Relaxed structures from a DFT study of interstitial H in amorphous Sn-Zn oxide (Sn:Zn = 1:2)

They can include metastable forms and reference structures, such as a clean host or a free molecule. Learned potentials proposed many of the starting structures, and made any amorphous part.

A periodic cell (HO88Sn22Zn44, charge -1), relaxed in r2SCAN:
155
Lattice="12.4303 0 0 0 12.4303 0 0 0 12.4303" pbc="T T T"
O 5.178 6.247 0.034
O 10.619 9.188 0.057
Zn 0.684 5.483 0.153
O 6.384 11.775 0.372
O 9.844 11.882 0.405
Zn 8.032 0.439 0.526
Sn 8.993 5.879 0.493
O 11.42 2.74 0.58
O 2.521 6.387 0.59
O 2.559 12.084 0.643
Zn 11.16 0.859 0.651
O 2.04 9.085 0.674
O 6.504 2.516 0.764
Sn 6.395 9.682 0.799
Zn 4.572 12.029 1.092
Zn 4.667 2.773 1.296
O 7.321 5.272 1.62
O 0.204 7.505 1.617
Sn 8.028 3.342 1.84
O 6.733 7.861 1.834
Sn 10.097 10.428 1.795
O 8.8 1.509 1.938
O 0.791 4.648 1.885
O 9.578 7.129 1.875
Zn 1.68 10.679 1.892
O 8.102 10.037 2.007
O 12.089 10.769 2.015
Sn 5.495 6.197 2.083
Sn 2.155 7.54 2.245
O 4.254 1.126 2.313
O 11.944 1.193 2.432
Sn 11.994 3.213 2.443
O 4.367 4.402 2.419
O 4.165 7.722 2.38
O 5.299 10.518 2.381
O 9.92 4.24 2.458
Zn 2.346 1.21 2.608
Zn 11.275 7.59 2.862
Zn 2.397 4.488 3.051
Sn 8.301 8.06 3.115
O 2.113 9.289 3.35
O 10.128 9.053 3.422
O 9.951 11.735 3.443
O 1.564 12.068 3.439
Zn 4.099 9.546 3.5
Zn 6.904 10.769 3.5
O 1.582 2.716 3.551
Zn 8.755 0.834 3.707
Sn 11.94 12.081 3.716
O 7.338 3.312 3.755
O 2.285 6.312 3.902
Zn 5.138 0.76 4.07
Zn 5.466 3.886 4.141
Sn 10.095 5.159 4.225
O 5.515 5.947 4.21
O 8.465 6.441 4.322
O 11.584 6.412 4.293
O 11.611 3.586 4.369
O 6.984 12.421 4.417
O 7.487 9.227 4.497
O 4.166 11.635 4.793
Zn 3.89 6.832 5.019
Zn 1.193 9.473 5.02
O 4.894 2.354 5.084
O 11.989 10.572 5.11
Zn 2.373 12.369 5.153
O 4.327 8.843 5.295
Zn 10.116 9.748 5.302
O 12.006 0.843 5.408
Zn 0.702 6.083 5.441
Zn 7.01 5.921 5.542
O 8.847 1.341 5.619
Sn 0.643 2.72 5.569
Zn 7.994 3.114 5.667
Zn 6.219 8.741 5.783
O 9.486 4.426 5.892
O 1.629 4.439 5.958
O 0.936 7.948 6.151
O 2.09 1.47 6.277
O 2.085 10.736 6.373
Sn 7.667 12.198 6.355
O 9.152 10.936 6.531
O 6.687 4.271 6.587
O 10.091 8.253 6.575
Sn 4.144 10.694 6.588
Zn 10.52 1.451 6.66
Zn 3.987 2.036 6.668
O 6.255 10.669 6.714
Zn 0.141 11.506 6.79
O 6.632 7.292 6.909
O 3.61 6.464 7.012
O 11.74 2.925 7.155
O 11.85 5.988 7.279
Zn 2.88 4.73 7.402
Zn 2.555 8.125 7.373
Zn 8.567 7.551 7.53
O 4.07 0.116 7.582
Sn 11.79 7.975 7.623
Sn 10.537 4.515 7.692
O 9.001 3.089 7.927
O 4.188 9.231 7.987
O 11.875 9.998 7.969
O 7.199 0.713 8.054
O 3.512 3.128 8.176
O 8.937 5.77 8.245
Zn 10.106 10.895 8.231
Zn 2.283 0.524 8.302
O 10.085 0.48 8.342
Zn 5.043 7.056 8.291
Sn 7.394 4.532 8.437
O 0.475 12.422 8.443
Zn 6.528 9.793 8.473
O 1.18 8.049 8.777
Zn 5.431 0.374 8.98
O 7.813 8.581 9.012
Zn 0.973 9.998 9.243
Sn 8.679 1.639 9.315
O 6.032 5.721 9.318
Zn 11.724 1.018 9.514
O 10.637 7.93 9.528
O 11.092 4.645 9.638
O 5.717 11 9.691
O 7.412 3.203 9.904
O 2.596 10.97 9.887
Zn 2.168 6.796 10.001
O 9.587 10.603 10.049
Zn 4.167 9.749 10.136
O 2.106 1.357 10.166
Sn 3.371 2.921 10.191
O 2.826 4.915 10.178
O 3.891 7.715 10.172
O 4.97 1.712 10.253
Zn 11.384 6.402 10.327
O 10.367 2.087 10.422
Sn 9.065 8.707 10.583
O 7.831 0.745 10.934
Zn 7.166 11.357 10.901
Zn 6.388 6.475 11.007
O 0.348 10.252 11.132
O 0.585 7.053 11.233
Zn 6.451 2.304 11.314
Zn 10.941 11.121 11.291
Sn 1.673 12.087 11.27
O 12.212 0.311 11.422
Sn 10.828 3.753 11.437
O 8.247 6.944 11.402
H 0.357 4.2 11.48
O 7.676 9.638 11.688
Zn 3.599 5.124 12.038
O 4.772 9.49 12.12
O 3.604 3.225 12.18
O 10.845 5.721 12.155
Zn 3.75 7.879 12.209
O 8.898 3.932 12.362
Sn 0.193 8.665 12.361

A periodic cell (HO88Sn22Zn44, charge -1), relaxed in HSE06:
155
Lattice="12.4303 0 0 0 12.4303 0 0 0 12.4303" pbc="T T T"
O 5.159 6.266 0.04
O 10.691 9.231 0.145
Zn 0.645 5.494 0.191
Sn 8.931 5.9 0.436
O 6.434 11.78 0.4
O 9.877 11.884 0.434
Zn 8.086 0.441 0.524
Zn 11.235 0.838 0.636
O 11.368 2.735 0.579
O 2.478 6.349 0.642
O 2.563 12.042 0.607
O 2.036 9.069 0.71
O 6.504 2.558 0.758
Sn 6.433 9.7 0.822
Zn 4.574 11.981 1.079
Zn 4.66 2.768 1.271
O 7.312 5.286 1.605
O 0.212 7.497 1.631
Sn 8.02 3.359 1.841
O 9.551 7.129 1.814
Sn 10.142 10.434 1.82
O 0.744 4.602 1.899
O 6.726 7.875 1.853
Zn 1.683 10.695 1.906
O 8.763 1.527 1.967
O 8.145 10.027 1.99
Sn 5.49 6.197 2.069
O 12.114 10.819 2.055
O 4.258 1.11 2.291
Sn 2.141 7.533 2.267
O 4.152 7.714 2.347
O 11.966 1.209 2.438
Sn 11.919 3.211 2.44
O 4.362 4.405 2.403
O 5.348 10.522 2.416
O 9.918 4.208 2.489
Zn 2.375 1.244 2.681
Zn 11.242 7.533 2.825
Zn 2.371 4.487 3.029
Sn 8.323 8.058 3.087
O 10.151 9.037 3.399
O 2.124 9.282 3.358
Zn 4.111 9.541 3.487
Zn 6.968 10.772 3.499
O 9.977 11.736 3.46
O 1.579 12.091 3.464
O 1.61 2.732 3.615
Zn 8.768 0.825 3.722
Sn 11.961 12.105 3.732
O 7.339 3.366 3.753
O 2.282 6.308 3.898
Zn 5.146 0.737 4.062
Zn 5.441 3.865 4.098
Sn 10.108 5.134 4.239
O 5.515 5.946 4.174
O 8.509 6.434 4.272
O 11.581 6.388 4.277
O 11.608 3.572 4.372
O 6.999 12.412 4.442
O 7.566 9.229 4.483
O 4.161 11.635 4.812
Zn 3.895 6.834 4.982
Zn 1.201 9.474 5.029
O 4.895 2.34 5.071
O 12.008 10.592 5.118
Zn 2.372 12.361 5.191
O 4.353 8.835 5.28
Zn 10.125 9.76 5.285
O 12.01 0.865 5.403
Zn 7.051 5.863 5.45
Zn 0.691 6.087 5.449
O 8.842 1.339 5.634
Sn 0.647 2.726 5.568
Zn 7.992 3.108 5.661
Zn 6.249 8.789 5.731
O 9.483 4.435 5.902
O 1.595 4.444 6
O 0.948 7.947 6.164
O 2.082 1.478 6.295
O 2.107 10.713 6.395
Sn 7.676 12.194 6.369
O 9.162 10.95 6.531
O 6.7 4.274 6.596
O 10.125 8.269 6.567
Sn 4.153 10.693 6.588
Zn 10.525 1.456 6.667
Zn 3.984 2.036 6.658
O 6.257 10.675 6.701
O 6.708 7.278 6.768
Zn 0.153 11.483 6.813
O 3.608 6.442 6.978
O 11.736 2.94 7.145
O 11.83 6.001 7.29
Zn 2.831 4.72 7.449
Zn 2.585 8.107 7.402
Zn 8.597 7.542 7.487
O 4.069 0.104 7.578
Sn 11.805 7.98 7.617
Sn 10.545 4.514 7.7
O 9.013 3.09 7.936
Zn 5.2 6.906 7.997
O 4.255 9.211 7.969
O 11.879 9.986 7.991
O 7.206 0.709 8.055
O 3.517 3.118 8.184
O 8.941 5.764 8.236
Zn 10.103 10.891 8.24
Zn 2.278 0.547 8.304
O 0.471 0.006 8.44
O 10.078 0.48 8.354
Sn 7.427 4.515 8.427
Zn 6.376 9.749 8.473
O 1.181 8.035 8.776
O 7.747 8.578 8.931
Zn 5.425 0.376 8.98
Sn 8.682 1.639 9.316
O 6.047 5.729 9.254
Zn 0.974 9.972 9.269
Zn 11.714 1.013 9.525
O 10.581 7.918 9.513
O 11.078 4.644 9.642
O 5.687 11.006 9.716
O 7.421 3.205 9.89
O 2.582 10.982 9.882
O 2.827 4.917 10.145
Zn 2.167 6.829 10.064
O 9.585 10.558 10.055
O 2.121 1.361 10.181
O 4.976 1.731 10.248
Sn 3.377 2.924 10.192
Zn 4.141 9.777 10.227
Zn 11.357 6.41 10.33
O 10.357 2.104 10.419
O 3.805 7.809 10.351
Sn 8.971 8.683 10.486
O 7.842 0.745 10.928
Zn 7.131 11.365 10.922
Zn 6.277 6.52 10.952
O 0.37 10.233 11.153
Zn 6.466 2.304 11.312
O 8.178 6.941 11.348
O 0.547 7.062 11.251
Zn 10.933 11.045 11.329
Sn 1.674 12.086 11.259
O 12.218 0.281 11.403
Sn 10.805 3.761 11.44
H 0.314 4.205 11.49
O 7.646 9.607 11.659
Zn 3.57 5.158 12.026
O 10.789 5.725 12.138
O 3.606 3.254 12.159
O 4.764 9.598 12.226
Zn 3.737 7.961 12.325
O 8.884 3.946 12.375
Sn 0.209 8.661 12.386

A periodic cell (HO88Sn22Zn44, charge -1), relaxed in r2SCAN:
155
Lattice="12.4303 0 0 0 12.4303 0 0 0 12.4303" pbc="T T T"
H 1.484 2.309 0.129
O 4.938 6.378 0.087
O 10.68 9.208 0.052
O 11.57 2.756 0.231
O 6.419 11.757 0.39
O 9.835 11.9 0.387
Zn 7.984 0.542 0.49
Zn 11.078 0.944 0.624
Sn 9.006 5.849 0.633
O 2.166 8.736 0.625
O 2.606 11.866 0.613
O 6.555 2.312 0.786
Zn 0.232 5.593 0.796
Sn 6.424 9.674 0.781
O 1.829 2.585 0.988
Zn 4.601 11.999 1.099
Zn 4.685 2.728 1.288
O 2.228 5.684 1.309
O 7.166 5.247 1.498
O 0.167 7.485 1.701
Sn 7.934 3.339 1.848
O 9.595 7.3 1.805
O 6.725 7.858 1.822
Sn 10.106 10.47 1.793
O 8.911 1.592 1.876
Zn 1.692 10.703 1.943
O 8.116 10.038 2.011
O 12.12 10.764 2.006
Sn 5.473 6.211 2.12
Sn 12.409 3.318 2.153
O 4.262 1.104 2.292
O 11.991 1.299 2.32
O 9.643 4.501 2.261
Sn 2.169 7.489 2.335
O 5.284 10.475 2.347
Zn 2.283 1.299 2.38
O 4.149 7.71 2.44
O 4.513 4.341 2.467
Zn 11.233 7.674 2.975
Zn 2.616 4.569 3.091
Sn 8.294 8.102 3.117
O 2.075 9.308 3.326
O 9.987 11.816 3.386
O 1.586 12.185 3.377
O 10.11 9.128 3.474
Zn 4.088 9.574 3.521
Zn 6.872 10.785 3.466
O 1.66 2.93 3.561
Sn 11.966 12.192 3.646
Zn 8.787 0.914 3.651
O 7.381 3.3 3.791
O 2.292 6.338 4.037
Zn 5.115 0.796 4.05
O 11.549 3.529 4.129
Sn 10.136 5.06 4.123
Zn 5.529 3.887 4.235
O 6.998 0.019 4.341
O 5.525 5.966 4.254
O 11.591 6.373 4.269
O 8.506 6.452 4.264
O 7.413 9.235 4.476
O 4.176 11.63 4.753
Zn 1.171 9.515 5.039
Zn 2.404 0.04 5.092
Zn 3.926 6.853 5.106
O 11.994 10.659 5.084
O 4.959 2.34 5.158
O 12.01 0.909 5.337
O 4.308 8.859 5.307
Zn 10.181 9.78 5.344
Sn 0.596 2.794 5.455
Zn 7.088 5.957 5.522
Zn 0.668 6.147 5.486
O 8.865 1.336 5.585
Zn 8.049 3.127 5.737
Zn 6.202 8.737 5.805
O 9.508 4.493 5.864
O 1.536 4.497 5.995
O 2.08 1.582 6.165
O 0.915 8.002 6.212
O 2.068 10.816 6.303
Sn 7.67 12.192 6.261
O 9.1 10.882 6.539
Zn 10.549 1.431 6.622
O 6.713 4.326 6.584
O 10.117 8.281 6.632
Sn 4.112 10.706 6.558
Zn 3.921 2.062 6.686
O 6.236 10.675 6.69
Zn 0.179 11.556 6.774
O 6.64 7.295 6.937
O 11.701 2.96 7.067
O 3.612 6.475 7.079
Zn 2.834 4.736 7.342
O 11.846 5.999 7.365
Zn 2.52 8.11 7.442
Zn 8.586 7.517 7.524
O 4.025 0.128 7.556
Sn 10.534 4.509 7.689
Sn 11.783 7.978 7.715
O 7.156 0.709 7.942
O 8.969 3.097 7.904
O 4.065 9.272 7.975
O 11.925 10.017 8.001
O 3.571 3.236 8.204
Zn 10.111 10.874 8.221
O 10.046 0.447 8.268
O 8.961 5.754 8.308
O 0.475 0.121 8.377
Zn 5.036 7.05 8.369
Zn 6.728 9.845 8.413
Zn 2.327 0.417 8.455
Sn 7.37 4.558 8.454
Zn 5.444 0.325 8.905
O 1.151 7.985 8.88
O 7.893 8.557 9.016
Sn 8.573 1.575 9.224
Zn 0.997 9.95 9.278
O 6.047 5.742 9.408
Zn 11.657 0.973 9.501
O 10.725 7.844 9.646
O 5.768 10.957 9.602
O 11.155 4.524 9.688
O 7.337 3.16 9.85
O 2.577 11.047 9.811
Zn 4.187 9.78 10.015
O 9.672 10.515 10.041
Zn 2.14 6.699 10.078
O 3.831 7.71 10.129
O 4.928 1.588 10.19
Sn 3.448 2.947 10.195
O 2.123 1.409 10.31
O 10.218 1.97 10.357
O 2.554 4.806 10.438
Zn 11.492 6.283 10.393
Sn 9.098 8.641 10.622
O 7.757 0.716 10.869
Zn 7.119 11.337 10.923
Zn 6.356 6.365 11.179
O 0.47 10.188 11.197
Zn 6.314 2.367 11.297
Zn 10.962 11.076 11.319
Sn 1.671 12.066 11.297
O 12.195 0.243 11.37
Sn 10.454 3.654 11.356
O 0.635 6.868 11.447
O 8.252 6.885 11.485
O 7.715 9.625 11.682
O 4.325 3.457 11.95
O 4.835 9.6 12.019
Zn 3.812 8.012 12.124
O 10.864 5.562 12.2
O 8.694 3.959 12.273
Zn 3.347 5.099 12.254
Sn 0.225 8.6 12.377

A periodic cell (HO88Sn22Zn44, charge -1), relaxed in HSE06:
155
Lattice="12.4303 0 0 0 12.4303 0 0 0 12.4303" pbc="T T T"
H 1.479 2.302 0.142
O 4.95 6.364 0.087
O 10.739 9.232 0.131
O 11.576 2.755 0.214
O 6.436 11.752 0.404
O 9.85 11.9 0.414
Zn 8.005 0.545 0.479
Zn 11.12 0.935 0.614
Sn 9.008 5.844 0.628
O 2.174 8.707 0.621
O 2.609 11.837 0.609
O 6.562 2.342 0.766
Zn 0.223 5.585 0.813
Sn 6.45 9.674 0.79
O 1.815 2.574 1
Zn 4.609 11.984 1.12
Zn 4.699 2.729 1.281
O 2.233 5.696 1.298
O 7.172 5.253 1.489
O 0.186 7.486 1.711
Sn 7.931 3.347 1.844
O 9.583 7.292 1.795
O 6.728 7.863 1.834
Sn 10.124 10.478 1.818
O 8.879 1.6 1.889
O 8.137 10.029 2.008
Zn 1.676 10.734 1.977
O 12.119 10.809 2.047
Sn 5.483 6.21 2.112
Sn 12.402 3.318 2.155
O 4.272 1.105 2.293
O 11.966 1.318 2.335
O 9.624 4.507 2.27
Sn 2.179 7.489 2.325
Zn 2.299 1.331 2.413
O 4.154 7.693 2.43
O 5.308 10.466 2.354
O 4.515 4.354 2.451
Zn 11.221 7.657 2.951
Zn 2.606 4.584 3.058
Sn 8.304 8.098 3.111
O 2.085 9.305 3.315
O 9.99 11.816 3.403
O 1.575 12.218 3.388
O 10.114 9.123 3.467
Zn 4.101 9.545 3.502
Zn 6.898 10.78 3.467
O 1.646 2.955 3.558
Zn 8.786 0.91 3.656
Sn 11.959 12.218 3.66
O 7.372 3.31 3.777
O 2.292 6.351 4.021
Zn 5.121 0.799 4.066
O 11.546 3.541 4.125
Sn 10.132 5.056 4.12
Zn 5.519 3.88 4.215
O 5.525 5.965 4.237
O 11.568 6.372 4.262
O 8.514 6.454 4.253
O 7.003 0.007 4.361
O 7.432 9.224 4.467
O 4.172 11.641 4.764
Zn 1.173 9.521 5.033
Zn 2.396 0.037 5.104
Zn 3.926 6.852 5.092
O 12.003 10.681 5.088
O 4.943 2.35 5.16
O 11.994 0.936 5.331
O 4.314 8.862 5.298
Zn 10.19 9.79 5.342
Sn 0.581 2.807 5.445
Zn 7.086 5.949 5.504
Zn 0.655 6.162 5.467
O 8.855 1.336 5.592
Zn 8.05 3.132 5.723
Zn 6.205 8.752 5.789
O 9.512 4.492 5.857
O 1.504 4.508 5.988
O 2.062 1.605 6.127
O 0.908 8.008 6.213
O 2.079 10.81 6.302
Sn 7.68 12.193 6.266
Sn 4.115 10.711 6.547
O 9.1 10.892 6.544
Zn 10.543 1.447 6.63
O 6.725 4.325 6.592
O 10.125 8.298 6.645
Zn 3.888 2.067 6.682
O 6.234 10.687 6.68
Zn 0.194 11.542 6.792
O 6.645 7.296 6.907
O 11.697 2.981 7.058
O 3.603 6.467 7.073
Zn 2.787 4.736 7.346
O 11.825 6.011 7.382
Zn 2.525 8.11 7.447
Zn 8.588 7.516 7.518
O 4.014 0.121 7.55
Sn 10.532 4.513 7.686
Sn 11.785 7.982 7.711
O 7.177 0.701 7.942
O 8.982 3.095 7.905
O 4.076 9.286 7.957
O 11.926 10.011 8.012
O 3.518 3.233 8.207
Zn 10.109 10.873 8.232
O 10.048 0.448 8.277
O 8.956 5.746 8.288
Zn 5.067 6.999 8.314
O 0.484 0.134 8.374
Sn 7.389 4.543 8.446
Zn 6.682 9.853 8.405
Zn 2.341 0.375 8.505
Zn 5.45 0.331 8.886
O 1.141 7.978 8.871
O 7.858 8.564 8.994
Sn 8.584 1.575 9.224
Zn 0.98 9.928 9.306
O 6.07 5.728 9.392
Zn 11.661 0.965 9.511
O 10.689 7.838 9.642
O 5.752 10.967 9.61
O 11.125 4.526 9.69
O 7.366 3.163 9.843
O 2.561 11.042 9.828
Zn 4.178 9.773 10.013
O 4.939 1.631 10.136
Zn 2.133 6.705 10.094
O 3.813 7.725 10.139
O 9.688 10.481 10.052
Sn 3.432 2.943 10.19
O 2.148 1.383 10.35
O 10.216 1.975 10.357
O 2.558 4.801 10.432
Zn 11.463 6.286 10.399
Sn 9.055 8.628 10.58
O 7.76 0.711 10.856
Zn 7.09 11.337 10.938
Zn 6.359 6.345 11.17
O 0.488 10.17 11.222
Zn 6.317 2.368 11.276
Sn 1.669 12.046 11.317
O 12.204 0.21 11.369
Sn 10.456 3.651 11.358
O 0.611 6.877 11.444
Zn 10.957 11.032 11.361
O 8.254 6.885 11.484
O 7.725 9.618 11.682
O 4.3 3.432 11.94
O 4.873 9.59 12.035
Zn 3.838 8.014 12.132
O 10.854 5.555 12.201
O 8.709 3.965 12.277
Zn 3.354 5.085 12.252
Sn 0.243 8.588 12.395

A periodic cell (O88Sn22Zn44), relaxed in r2SCAN:
154
Lattice="12.4303 0 0 0 12.4303 0 0 0 12.4303" pbc="T T T"
O 4.949 6.415 0.067
Sn 0.115 8.802 0.098
O 6.503 11.736 0.426
O 9.829 11.88 0.365
Zn 7.973 0.565 0.522
Zn 11.007 0.986 0.534
O 11.552 2.901 0.495
Zn 0.328 5.794 0.452
Sn 9.01 5.87 0.625
O 2.488 11.965 0.609
O 2.093 8.811 0.734
O 6.601 2.315 0.775
Sn 6.442 9.673 0.825
Zn 4.588 11.814 0.966
O 2.088 5.622 1.222
Zn 4.711 2.66 1.267
O 1.861 2.813 1.328
O 7.174 5.242 1.472
O 12.167 10.289 1.641
O 0.127 7.409 1.693
Sn 10.116 10.417 1.726
Sn 7.968 3.35 1.835
O 9.614 7.31 1.802
O 8.966 1.598 1.889
O 6.712 7.854 1.882
Zn 1.724 10.589 1.929
O 8.148 10.008 2.01
Zn 2.351 1.07 2.072
Sn 5.477 6.183 2.09
O 4.317 0.974 2.185
O 12.038 0.978 2.209
O 9.637 4.547 2.219
Sn 0.11 2.896 2.308
O 4.086 7.65 2.332
O 4.527 4.302 2.409
Sn 2.099 7.407 2.363
O 5.338 10.441 2.43
Zn 2.605 4.314 2.883
Zn 11.263 7.667 3.024
Sn 8.324 8.087 3.126
O 10.084 11.765 3.326
O 2.084 9.221 3.38
O 1.577 12.087 3.366
O 10.149 9.125 3.463
Zn 4.094 9.488 3.494
Zn 6.92 10.768 3.502
Zn 8.822 0.868 3.649
O 1.617 2.827 3.823
O 7.396 3.314 3.773
Sn 11.996 12.165 3.782
O 11.541 3.511 3.93
Zn 5.118 0.737 3.981
O 2.3 6.181 3.983
Sn 10.139 5.054 4.077
Zn 5.52 3.852 4.193
O 5.523 5.935 4.211
O 11.644 6.304 4.247
O 7.031 0.016 4.347
O 8.537 6.429 4.264
O 7.549 9.255 4.523
O 4.18 11.62 4.777
Zn 2.43 0.032 5.079
O 4.917 2.297 5.083
Zn 3.903 6.781 5.058
Zn 1.215 9.484 5.069
O 12.016 10.632 5.123
O 11.993 0.973 5.347
O 4.338 8.805 5.285
Zn 10.122 9.774 5.327
Zn 7.087 5.92 5.468
Zn 0.708 6.097 5.49
O 8.882 1.328 5.581
Sn 0.675 2.766 5.629
Zn 8.073 3.121 5.699
O 9.617 4.382 5.818
Zn 6.231 8.763 5.753
O 1.54 4.49 6.162
O 0.932 7.96 6.198
O 2.109 1.481 6.318
O 2.094 10.779 6.333
Sn 7.661 12.204 6.291
O 9.161 10.96 6.525
O 6.742 4.304 6.561
O 10.132 8.273 6.577
Sn 4.14 10.686 6.578
Zn 10.524 1.429 6.663
Zn 4.008 2.031 6.695
O 6.264 10.658 6.705
O 6.714 7.292 6.839
Zn 0.217 11.447 6.864
O 3.651 6.466 7.047
O 11.711 2.936 7.128
Zn 2.901 4.749 7.449
O 11.837 5.995 7.358
Zn 2.552 8.086 7.437
Zn 8.623 7.54 7.519
O 4.067 0.095 7.576
Sn 10.542 4.517 7.706
Sn 11.784 7.976 7.681
O 8.998 3.107 7.944
O 7.159 0.72 7.975
O 4.157 9.202 7.975
O 11.896 10.001 8.044
Zn 5.187 7.073 8.142
O 3.648 3.208 8.223
Zn 10.089 10.893 8.24
Zn 2.298 0.504 8.345
O 10.043 0.485 8.334
O 8.958 5.749 8.255
O 0.449 0.114 8.392
Sn 7.367 4.564 8.443
Zn 6.661 9.813 8.47
O 1.165 7.988 8.836
Zn 5.439 0.315 8.961
O 7.869 8.531 9.005
Sn 8.575 1.607 9.272
O 6.041 5.804 9.344
Zn 0.994 9.896 9.34
Zn 11.659 1.04 9.488
O 10.656 7.854 9.543
O 11.183 4.564 9.722
O 5.746 10.948 9.668
O 7.286 3.17 9.837
O 2.542 11.053 9.831
O 9.527 10.567 10.036
Zn 2.153 6.816 10.141
Zn 4.138 9.825 10.077
O 2.072 1.442 10.214
Sn 3.423 2.945 10.216
O 4.883 1.548 10.264
Zn 11.485 6.37 10.347
O 2.575 4.873 10.398
O 3.749 7.886 10.352
O 10.238 2.01 10.464
Sn 9.086 8.642 10.63
O 7.758 0.728 10.888
Zn 7.179 11.317 10.933
Zn 6.341 6.427 11.125
O 0.371 10.275 11.182
Zn 10.901 11.133 11.233
Sn 1.599 12.137 11.24
Zn 6.302 2.346 11.294
O 12.133 0.336 11.358
Sn 10.536 3.701 11.418
O 8.272 6.846 11.449
O 0.569 7.121 11.399
O 7.555 9.501 11.621
O 4.275 3.451 11.973
Zn 3.39 5.148 12.209
O 10.944 5.583 12.223
O 8.745 3.983 12.254
Zn 3.794 8.153 12.294
O 10.49 9.136 12.324
O 4.702 9.848 12.256
